Relaxed structures from a DFT study of randomly placed interstitial H atoms in Ru (P63/mmc); 12.0 per 100 lattice sites

They can include metastable forms, forms that only their symmetry keeps from distorting, and reference structures, such as a clean host or a free molecule. Many lattices were held, and may come from another functional. Learned potentials proposed many of the starting structures, and made any amorphous part.

A periodic cell (23 H and 192 Ru atoms), relaxed in PBEsol with the lattice free:
215
Lattice="5.4089 -9.367 -8.5241 10.8185 -0.0001 8.5246 -5.4091 -9.3675 8.5245" pbc="T T T"
H 5.414 -9.367 -6.412
Ru 5.406 -10.964 -5.312
Ru 4.041 -8.571 -5.313
Ru 6.788 -8.565 -5.312
Ru 2.733 -12.511 -3.174
Ru 5.398 -12.494 -3.195
Ru 4.068 -10.14 -3.197
Ru 6.75 -10.14 -3.203
Ru 9.469 -10.109 -3.187
Ru 2.737 -7.82 -3.213
Ru 5.409 -7.793 -3.209
Ru 8.113 -7.797 -3.2
Ru 4.072 -5.452 -3.196
Ru 1.345 -13.263 -1.053
Ru 4.054 -13.274 -1.066
Ru 6.724 -13.247 -1.085
Ru 2.703 -10.956 -1.088
Ru 8.098 -10.952 -1.102
Ru 5.4 -10.931 -1.082
Ru 10.838 -10.948 -1.086
Ru 1.315 -8.601 -1.058
Ru 4.089 -8.572 -1.098
Ru 6.73 -8.562 -1.103
Ru 12.201 -8.562 -1.09
Ru 9.469 -8.542 -1.118
Ru 2.734 -6.221 -1.06
Ru 5.408 -6.243 -1.085
Ru 8.121 -6.226 -1.081
Ru 1.351 -3.89 -1.071
Ru 4.06 -3.903 -1.076
Ru 2.729 -15.601 -1.042
H 2.704 -9.374 -0.001
H 8.112 -9.372 -0.025
H 10.827 -9.367 -0.003
Ru -0.005 -17.132 1.049
Ru 5.37 -12.491 1.049
Ru 14.847 -10.164 1.04
Ru 5.372 -7.817 1.032
Ru 13.554 -7.805 1.049
Ru 1.321 -5.479 1.04
Ru 4.074 -5.479 1.023
Ru 6.763 -5.425 1.022
Ru 2.701 -3.084 1.029
Ru 5.421 -3.112 1.041
Ru 1.385 -0.802 1.041
Ru 2.715 -17.181 1.07
Ru 6.71 -14.852 1.094
Ru 1.316 -14.843 1.052
Ru 4.081 -14.848 1.06
Ru -0.016 -12.485 1.071
Ru 2.699 -12.467 1.051
Ru 8.14 -12.476 1.08
Ru 10.824 -12.461 1.095
Ru 1.316 -10.173 1.098
Ru 4.072 -10.163 1.082
Ru 9.471 -10.17 1.098
Ru 12.205 -10.167 1.085
Ru 6.725 -10.143 1.056
Ru -0.009 -7.801 1.082
Ru 2.702 -7.787 1.082
Ru 8.143 -7.78 1.058
Ru 10.797 -7.774 1.069
Ru 9.477 -5.444 1.051
Ru -0.009 -3.133 1.057
H 2.695 -14.056 2.135
H 6.758 -11.717 2.149
H 6.762 -7.024 2.082
H 2.686 -4.687 2.11
H 12.179 -7.013 2.155
Ru 4.053 -17.941 3.195
Ru -0.007 -15.597 3.203
Ru 2.7 -15.645 3.221
Ru 5.413 -15.616 3.218
Ru 8.076 -15.59 3.245
Ru -1.353 -13.27 3.2
Ru 1.319 -13.252 3.221
Ru 4.071 -13.263 3.231
Ru 6.75 -13.305 3.236
Ru 9.469 -13.268 3.226
Ru 12.181 -13.303 3.183
Ru -0.009 -10.938 3.203
Ru 2.699 -10.933 3.207
Ru 5.37 -10.923 3.229
Ru 8.14 -10.918 3.239
Ru 10.797 -10.913 3.193
Ru 13.554 -10.915 3.187
Ru -1.352 -8.594 3.184
Ru 1.343 -8.596 3.196
Ru 4.042 -8.603 3.192
Ru 6.753 -8.635 3.201
Ru 9.472 -8.597 3.2
Ru 12.182 -8.608 3.218
Ru 2.694 -6.281 3.209
Ru 5.361 -6.256 3.174
Ru -0.018 -6.25 3.196
Ru 8.179 -6.202 3.189
Ru 10.792 -6.207 3.22
Ru 13.563 -6.22 3.219
Ru -1.344 -3.91 3.195
Ru 1.309 -3.885 3.2
Ru 4.062 -3.901 3.162
Ru 6.803 -3.869 3.163
Ru 9.474 -3.897 3.193
Ru 2.682 -1.533 3.175
Ru 5.439 -1.534 3.171
H 12.176 -11.714 4.266
H 6.76 -7.022 4.293
H 5.423 -4.685 4.265
H 4.056 -2.336 4.258
Ru 5.409 -17.167 5.321
Ru 8.104 -17.165 5.326
Ru 1.347 -14.826 5.33
Ru 4.058 -14.834 5.334
Ru 6.754 -14.829 5.35
Ru 9.459 -14.822 5.341
Ru 12.175 -14.806 5.323
Ru -2.702 -12.49 5.326
Ru -0.007 -12.49 5.331
Ru 2.7 -12.495 5.327
Ru 5.403 -12.495 5.343
Ru 8.117 -12.503 5.343
Ru 1.341 -10.169 5.318
Ru 4.053 -10.158 5.327
Ru 6.734 -10.183 5.322
Ru 9.491 -10.158 5.326
Ru -1.353 -10.148 5.323
Ru -2.663 -7.822 5.305
Ru -0.04 -7.835 5.296
Ru 2.725 -7.839 5.296
Ru 5.373 -7.845 5.336
Ru 8.155 -7.789 5.334
Ru 10.795 -7.818 5.304
Ru -1.36 -5.458 5.326
Ru 4.026 -5.48 5.341
Ru 1.333 -5.432 5.294
Ru 9.471 -5.445 5.336
Ru 12.179 -5.417 5.307
Ru 2.659 -3.125 5.331
Ru 5.453 -3.093 5.349
Ru 8.13 -3.113 5.324
Ru 10.827 -3.128 5.324
Ru 6.776 -0.772 5.325
Ru 10.791 -12.508 5.361
Ru 12.166 -10.128 5.352
Ru 6.809 -5.443 5.362
H 8.111 -9.375 6.408
H -4.057 -7.03 6.392
H 1.334 -7.033 6.355
H 12.171 -7.014 6.375
Ru 1.354 -13.261 7.446
Ru 2.702 -10.966 7.431
Ru -2.691 -10.932 7.447
Ru -0.008 -10.934 7.45
Ru 4.094 -8.617 7.429
Ru 5.45 -6.278 7.419
Ru 2.685 -6.245 7.432
Ru 4.057 -3.852 7.411
Ru 9.429 -17.936 7.473
Ru 5.406 -15.598 7.452
Ru 8.117 -15.607 7.459
Ru 10.784 -15.583 7.477
Ru 4.058 -13.27 7.456
Ru 6.763 -13.265 7.463
Ru 9.459 -13.273 7.472
Ru 8.114 -10.966 7.494
Ru 5.41 -10.947 7.464
Ru 10.812 -10.94 7.474
Ru -4.022 -8.602 7.497
Ru -1.354 -8.596 7.464
Ru 1.305 -8.618 7.45
Ru 6.743 -8.586 7.484
Ru 9.493 -8.576 7.5
Ru -0.042 -6.242 7.471
Ru 8.138 -6.242 7.47
Ru 10.792 -6.229 7.477
Ru 6.804 -3.878 7.454
Ru 9.471 -3.901 7.459
Ru 8.119 -1.568 7.454
Ru 10.822 -1.598 7.474
H 2.715 -9.376 8.522
H 4.057 -7.024 8.497
H 2.695 -4.687 8.517
H 5.416 -4.688 8.504
Ru 6.762 -14.795 9.57
Ru 9.47 -14.824 9.597
Ru 2.709 -12.494 9.578
Ru 5.416 -12.485 9.594
Ru 8.116 -12.494 9.601
Ru 1.325 -10.166 9.605
Ru 4.088 -10.19 9.618
Ru 6.762 -10.156 9.601
Ru 9.474 -10.158 9.602
Ru -1.355 -10.145 9.585
Ru -0.014 -7.804 9.601
Ru 2.647 -7.815 9.627
Ru 5.473 -7.844 9.615
Ru 8.116 -7.809 9.601
Ru 6.812 -5.48 9.611
Ru 9.469 -5.467 9.598
Ru 4.062 -5.434 9.644
Ru 8.135 -3.116 9.594
H 4.06 -7.034 10.725
Ru 6.768 -13.255 11.717
Ru 2.707 -10.933 11.72
Ru 5.419 -10.934 11.724
Ru 8.121 -10.935 11.717
Ru 1.338 -8.594 11.736
Ru 4.054 -8.629 11.748
Ru 6.783 -8.603 11.728
Ru 8.122 -6.245 11.726
Ru 5.447 -6.223 11.755
Ru 4.034 -10.167 13.837
Ru 6.797 -10.178 13.829
Ru 5.385 -7.795 13.817
H 5.416 -9.37 14.923

A periodic cell (23 H and 192 Ru atoms), relaxed in PBEsol with the lattice free:
215
Lattice="-8.1094 9.3665 -4.2684 -2.7023 4.6797 12.7961 10.8095 9.3632 -0.0012" pbc="T T T"
Ru -6.754 8.577 -3.204
Ru -5.41 10.914 -3.217
Ru -2.699 10.919 -3.201
Ru -4.045 13.254 -3.213
Ru -1.345 13.274 -3.197
Ru 0.002 15.609 -3.196
Ru 2.706 15.607 -3.197
Ru 1.358 17.927 -3.209
Ru -4.057 5.461 -1.081
Ru -1.351 5.465 -1.085
Ru 1.34 5.463 -1.075
Ru -5.407 7.8 -1.08
Ru -2.703 7.801 -1.08
Ru -0.009 7.797 -1.083
Ru 2.671 7.792 -1.11
Ru -6.744 10.12 -1.084
Ru -4.056 10.109 -1.103
Ru -1.345 10.134 -1.086
Ru 6.751 10.145 -1.075
Ru 1.323 10.158 -1.1
Ru 4.087 10.173 -1.1
Ru -5.42 12.461 -1.126
Ru -2.658 12.496 -1.097
Ru 0 12.491 -1.074
Ru 2.71 12.498 -1.079
Ru 5.406 12.486 -1.076
Ru 8.1 12.492 -1.076
Ru -1.338 14.818 -1.071
Ru 1.356 14.833 -1.074
Ru 4.054 14.818 -1.079
Ru 0.004 17.161 -1.075
Ru 2.712 17.153 -1.079
H 4.065 7.028 -0.005
H 2.705 9.363 -0.012
H -4.052 11.695 -0.014
H -5.404 14.041 -0.011
Ru 0.035 1.522 1.027
Ru -1.354 3.934 1.024
Ru 1.357 3.903 1.036
Ru -2.681 6.225 1.018
Ru -0.003 6.247 1.041
Ru -4.058 8.605 1.032
Ru -1.34 8.583 1.039
Ru -0.03 10.911 1.028
Ru 8.076 10.898 1.029
Ru 1.359 13.303 1.034
Ru 6.741 13.264 1.041
Ru 5.373 15.586 1.03
Ru -1.375 17.939 1.045
Ru 1.384 17.897 1.041
Ru 2.678 6.221 1.066
Ru 5.447 6.224 1.075
Ru -6.761 8.583 1.055
Ru 1.313 8.568 1.072
Ru 4.088 8.608 1.101
Ru 6.77 8.589 1.062
Ru -8.045 10.879 1.063
Ru -5.437 10.895 1.083
Ru -2.673 10.906 1.072
Ru 2.738 10.943 1.058
Ru 5.412 10.926 1.062
Ru -6.742 13.241 1.114
Ru -4.023 13.265 1.106
Ru -1.344 13.277 1.058
Ru 4.06 13.264 1.056
Ru -2.665 15.594 1.09
Ru 0 15.598 1.057
Ru 2.709 15.602 1.056
H -1.356 2.331 2.063
H -4.07 7.021 2.114
H 1.346 11.697 2.113
H 0.01 18.719 2.13
H 1.332 21.07 2.178
Ru 1.349 5.481 3.143
Ru 0.058 3.101 3.154
Ru -4.06 5.431 3.196
Ru 4.092 5.44 3.152
Ru -1.368 5.494 3.153
Ru -5.448 7.826 3.2
Ru -2.673 7.793 3.177
Ru 0.003 7.807 3.182
Ru 2.672 7.823 3.172
Ru 5.452 7.808 3.174
Ru -6.755 10.134 3.214
Ru -1.327 10.125 3.157
Ru 1.351 10.114 3.214
Ru 6.741 10.132 3.184
Ru 9.469 10.07 3.183
Ru -4.095 10.167 3.175
Ru 4.072 10.157 3.2
Ru -8.071 12.454 3.225
Ru -5.398 12.474 3.217
Ru -2.718 12.508 3.182
Ru 0 12.526 3.194
Ru 2.723 12.508 3.207
Ru 5.399 12.48 3.178
Ru 8.043 12.507 3.161
Ru -4.058 14.819 3.205
Ru -1.345 14.824 3.185
Ru 1.352 14.834 3.185
Ru 4.038 14.816 3.177
Ru -0.001 17.135 3.212
Ru -2.701 17.166 3.203
Ru 2.716 17.162 3.191
Ru 1.375 19.487 3.243
H -1.342 2.331 4.244
H 4.054 7.014 4.239
H 0.007 4.683 4.256
H -2.702 9.372 4.261
H -1.354 11.694 4.28
H -8.109 14.042 4.281
Ru -1.357 3.923 5.332
Ru -2.677 6.263 5.286
Ru 0 6.287 5.345
Ru -4.093 8.609 5.336
Ru 1.316 8.571 5.314
Ru 4.091 8.598 5.33
Ru -5.421 10.93 5.344
Ru 5.405 10.925 5.322
Ru 8.047 10.915 5.305
Ru 2.707 10.96 5.309
Ru 6.73 13.23 5.286
Ru -4.06 13.26 5.333
Ru 1.355 13.274 5.331
Ru 4.021 13.251 5.31
Ru -5.429 15.595 5.324
Ru -2.702 15.573 5.29
Ru -0.007 15.573 5.294
Ru 2.718 15.596 5.303
Ru 5.355 15.631 5.282
Ru -4.062 17.989 5.314
Ru -1.36 17.99 5.312
Ru 1.36 17.981 5.322
Ru 4.048 17.959 5.333
Ru 2.691 6.251 5.371
Ru -1.321 8.565 5.353
Ru -8.109 10.915 5.355
Ru -2.745 10.946 5.375
Ru 0.028 10.929 5.356
Ru -9.49 13.254 5.373
Ru -6.724 13.256 5.369
Ru -1.355 13.297 5.355
Ru -0.009 20.287 5.357
H -2.727 4.683 6.413
H -4.062 7.013 6.395
H 2.704 9.361 6.391
H 5.402 14.057 6.403
H -4.045 16.389 6.398
H -1.35 16.389 6.404
H 1.345 16.387 6.406
Ru -1.352 5.513 7.491
Ru 1.374 5.485 7.46
Ru -5.442 7.834 7.497
Ru -2.689 7.824 7.497
Ru -0.009 7.778 7.46
Ru 2.707 7.774 7.49
Ru -6.765 10.146 7.475
Ru -4.072 10.159 7.48
Ru -1.381 10.161 7.452
Ru 1.355 10.185 7.473
Ru 4.081 10.172 7.487
Ru 6.717 10.159 7.495
Ru -8.107 12.483 7.473
Ru -5.405 12.486 7.475
Ru -2.712 12.492 7.475
Ru 0 12.504 7.466
Ru 2.69 12.495 7.473
Ru 5.391 12.452 7.496
Ru 8.061 12.466 7.534
Ru -6.762 14.822 7.476
Ru -4.065 14.787 7.493
Ru -1.359 14.793 7.502
Ru 1.357 14.795 7.493
Ru 4.021 14.844 7.495
Ru 6.748 14.832 7.542
Ru -5.428 17.18 7.49
Ru -2.702 17.205 7.511
Ru -0.007 17.208 7.513
Ru 2.728 17.188 7.49
Ru -1.354 19.518 7.474
Ru 1.351 19.519 7.475
Ru -0.003 21.844 7.472
H -0.008 9.364 8.541
Ru -2.711 6.255 9.626
Ru 0 6.27 9.641
Ru -4.059 8.592 9.605
Ru -1.386 8.57 9.629
Ru 1.368 8.566 9.621
Ru -8.109 10.923 9.598
Ru -5.41 10.926 9.594
Ru -2.717 10.93 9.596
Ru 2.717 10.939 9.604
Ru 5.402 10.926 9.618
Ru -0.008 10.959 9.611
Ru -6.757 13.258 9.591
Ru -4.058 13.259 9.598
Ru -1.36 13.262 9.591
Ru 1.35 13.269 9.596
Ru 4.045 13.271 9.601
Ru 6.744 13.261 9.632
Ru -2.71 15.607 9.6
Ru -0.001 15.612 9.601
Ru 2.704 15.613 9.6
Ru 5.392 15.613 9.617
Ru -1.351 17.96 9.614
Ru 1.355 17.955 9.605
Ru 4.048 17.952 9.607
Ru -1.353 5.454 11.732
Ru -2.708 7.8 11.73
Ru 0.001 7.8 11.739
Ru 1.356 10.113 11.71
Ru 4.063 10.148 11.734
Ru 2.744 12.502 11.704
Ru 5.402 12.485 11.734
Ru 6.754 14.817 11.729

A periodic cell (23 H and 192 Ru atoms), relaxed in PBEsol with the lattice free:
215
Lattice="1.3471 -2.3324 12.7922 -12.1657 -7.0222 -0.0001 6.76 -11.7057 -4.2746" pbc="T T T"
Ru -5.408 -17.162 -3.202
Ru -2.712 -17.172 -3.205
Ru -4.065 -14.812 -3.192
Ru -1.365 -14.8 -3.21
Ru 1.346 -14.773 -3.231
Ru -0.002 -12.472 -3.215
Ru 2.7 -12.485 -3.218
Ru 5.414 -12.479 -3.217
Ru 4.086 -10.154 -3.225
H 2.709 -9.354 -2.149
Ru -4.066 -17.935 -1.085
Ru -5.413 -15.599 -1.073
Ru -2.736 -15.58 -1.097
Ru -0.042 -15.553 -1.099
Ru -6.758 -13.269 -1.074
Ru -4.06 -13.263 -1.072
Ru -1.354 -13.252 -1.077
Ru 4.085 -13.269 -1.112
Ru 1.309 -13.225 -1.097
Ru -5.41 -10.967 -1.094
Ru -8.116 -10.94 -1.081
Ru -2.697 -10.938 -1.073
Ru -0.002 -10.93 -1.065
Ru 2.672 -10.927 -1.077
Ru 5.445 -10.907 -1.092
Ru -6.824 -8.587 -1.097
Ru -4.023 -8.637 -1.092
Ru -1.323 -8.595 -1.063
Ru 4.083 -8.552 -1.052
Ru -2.633 -6.254 -1.084
Ru 0.025 -6.249 -1.066
Ru 2.714 -6.236 -1.068
Ru 1.357 -3.906 -1.07
Ru 1.333 -8.567 -1.045
H -5.422 -9.365 -0.05
H -1.363 -16.392 -0.013
H 2.7 -14.029 -0.001
H 4.06 -11.7 0.001
H -4.045 -7.046 0.025
H -2.694 -4.67 -0.016
Ru -5.403 -17.157 1.056
Ru -2.741 -17.176 1.08
Ru -6.762 -14.82 1.062
Ru -4.064 -14.818 1.055
Ru -1.37 -14.778 1.081
Ru 1.323 -14.784 1.111
Ru -8.108 -12.486 1.054
Ru -5.409 -12.497 1.054
Ru -2.699 -12.48 1.053
Ru -0.009 -12.476 1.069
Ru 2.67 -12.457 1.11
Ru 5.436 -12.481 1.091
Ru -9.458 -10.151 1.055
Ru -6.813 -10.179 1.057
Ru -4.003 -10.191 1.067
Ru -1.346 -10.154 1.056
Ru 1.348 -10.138 1.069
Ru 4.055 -10.106 1.086
Ru -10.818 -7.802 1.067
Ru -8.134 -7.804 1.058
Ru -5.449 -7.779 1.08
Ru -2.648 -7.83 1.086
Ru 0.011 -7.806 1.064
Ru 2.712 -7.8 1.065
Ru -6.806 -5.479 1.053
Ru -4.051 -5.463 1.072
Ru -1.299 -5.465 1.084
Ru 1.365 -5.465 1.051
Ru -2.681 -3.074 1.065
Ru 0.012 -3.115 1.053
H -5.43 -4.671 2.095
H -5.413 -9.374 2.182
Ru -4.067 -17.933 3.189
Ru -1.375 -17.946 3.188
Ru -5.411 -15.632 3.163
Ru -2.709 -15.597 3.185
Ru -0.045 -15.57 3.179
Ru 2.73 -15.581 3.182
Ru -1.361 -13.257 3.199
Ru 4.048 -13.26 3.201
Ru 6.753 -13.256 3.192
Ru -6.785 -13.247 3.169
Ru -4.032 -13.25 3.168
Ru 1.343 -13.237 3.209
Ru -5.41 -10.96 3.216
Ru -8.113 -10.94 3.192
Ru -2.691 -10.937 3.198
Ru -0.001 -10.922 3.193
Ru 2.701 -10.914 3.203
Ru 5.402 -10.91 3.193
Ru -9.439 -8.563 3.172
Ru -6.807 -8.571 3.228
Ru -4.033 -8.578 3.223
Ru -1.348 -8.63 3.174
Ru 1.367 -8.591 3.183
Ru 4.054 -8.584 3.188
Ru -8.14 -6.286 3.181
Ru -5.409 -6.294 3.214
Ru -2.716 -6.238 3.176
Ru 0.041 -6.229 3.169
Ru 2.717 -6.241 3.179
Ru -4.005 -3.898 3.189
Ru -1.344 -3.887 3.18
Ru 1.361 -3.93 3.161
Ru -0.021 -1.539 3.167
H 1.343 -16.374 4.236
H -1.339 -7.018 4.249
H -5.408 -14.048 4.256
H -10.806 -9.359 4.252
H -5.416 -4.665 4.32
Ru -4.058 -19.533 5.276
Ru -5.422 -17.13 5.3
Ru -2.712 -17.115 5.294
Ru -0.032 -17.132 5.321
Ru -6.782 -14.839 5.349
Ru -4.031 -14.839 5.344
Ru -1.369 -14.815 5.32
Ru 1.345 -14.779 5.343
Ru 4.057 -14.805 5.334
Ru -8.108 -12.475 5.325
Ru -5.409 -12.458 5.349
Ru -2.704 -12.486 5.313
Ru 0.002 -12.479 5.319
Ru 2.703 -12.476 5.327
Ru 5.375 -12.494 5.3
Ru -9.425 -10.156 5.344
Ru -6.769 -10.151 5.33
Ru -4.059 -10.154 5.315
Ru -1.345 -10.157 5.313
Ru 1.36 -10.149 5.313
Ru 4.05 -10.131 5.323
Ru 0.016 -7.854 5.307
Ru -8.118 -7.801 5.346
Ru -5.418 -7.814 5.33
Ru -2.725 -7.813 5.346
Ru 2.741 -7.815 5.301
Ru -1.385 -5.427 5.318
Ru 1.404 -5.445 5.284
Ru -0.029 -3.098 5.328
Ru -10.82 -7.763 5.353
Ru -6.777 -5.49 5.38
Ru -4.033 -5.481 5.354
Ru -2.668 -3.123 5.356
H -5.41 -18.717 6.378
H -2.709 -18.72 6.384
H 1.368 -7.018 6.39
H 0.019 -4.681 6.399
Ru -1.356 -13.296 7.432
Ru -2.736 -10.951 7.407
Ru -5.423 -10.93 7.45
Ru 0.043 -10.914 7.424
Ru -6.766 -8.588 7.448
Ru -4.106 -8.575 7.425
Ru -1.322 -8.598 7.411
Ru -5.415 -6.274 7.448
Ru -2.737 -6.211 7.448
Ru -4.062 -17.903 7.5
Ru -1.37 -17.902 7.502
Ru -5.41 -15.598 7.464
Ru -2.707 -15.591 7.466
Ru -0.015 -15.58 7.46
Ru 2.696 -15.587 7.452
Ru -6.765 -13.259 7.463
Ru -4.063 -13.269 7.455
Ru 1.353 -13.256 7.451
Ru 4.046 -13.26 7.457
Ru 6.751 -13.293 7.475
Ru -8.116 -10.926 7.462
Ru 2.701 -10.915 7.452
Ru 5.381 -10.899 7.475
Ru -9.464 -8.588 7.45
Ru 1.372 -8.621 7.475
Ru 4.064 -8.582 7.462
Ru 0.012 -6.235 7.487
Ru 2.746 -6.224 7.491
Ru -1.38 -3.867 7.498
Ru 1.384 -3.873 7.49
H -1.356 -11.719 8.504
H -2.702 -9.362 8.465
H -1.348 -7.03 8.534
Ru -8.123 -7.833 9.548
Ru -5.408 -17.149 9.595
Ru -6.761 -14.823 9.59
Ru -4.063 -14.821 9.587
Ru -1.356 -14.823 9.591
Ru -8.109 -12.481 9.598
Ru -5.416 -12.488 9.578
Ru -2.733 -12.526 9.598
Ru 0.031 -12.493 9.609
Ru 2.672 -12.488 9.561
Ru -6.776 -10.15 9.576
Ru -4.127 -10.164 9.576
Ru -1.285 -10.152 9.596
Ru -9.466 -10.143 9.597
Ru 1.361 -10.135 9.595
Ru 4.056 -10.1 9.572
Ru -5.408 -7.815 9.568
Ru -2.74 -7.753 9.604
Ru 0.061 -7.81 9.614
Ru 2.717 -7.802 9.595
Ru -4.037 -5.455 9.616
Ru -1.36 -5.415 9.621
Ru 1.372 -5.442 9.602
Ru -0.001 -3.112 9.596
H -2.725 -9.364 10.651
H -6.778 -7.018 10.665
Ru -8.123 -10.919 11.721
Ru -6.773 -8.618 11.744
Ru -4.13 -8.548 11.724
Ru -2.737 -6.187 11.716
Ru 0.039 -6.214 11.704
Ru -1.352 -3.873 11.727
Ru 1.348 -3.888 11.727
Ru -9.476 -8.616 11.757
Ru -5.397 -6.215 11.753
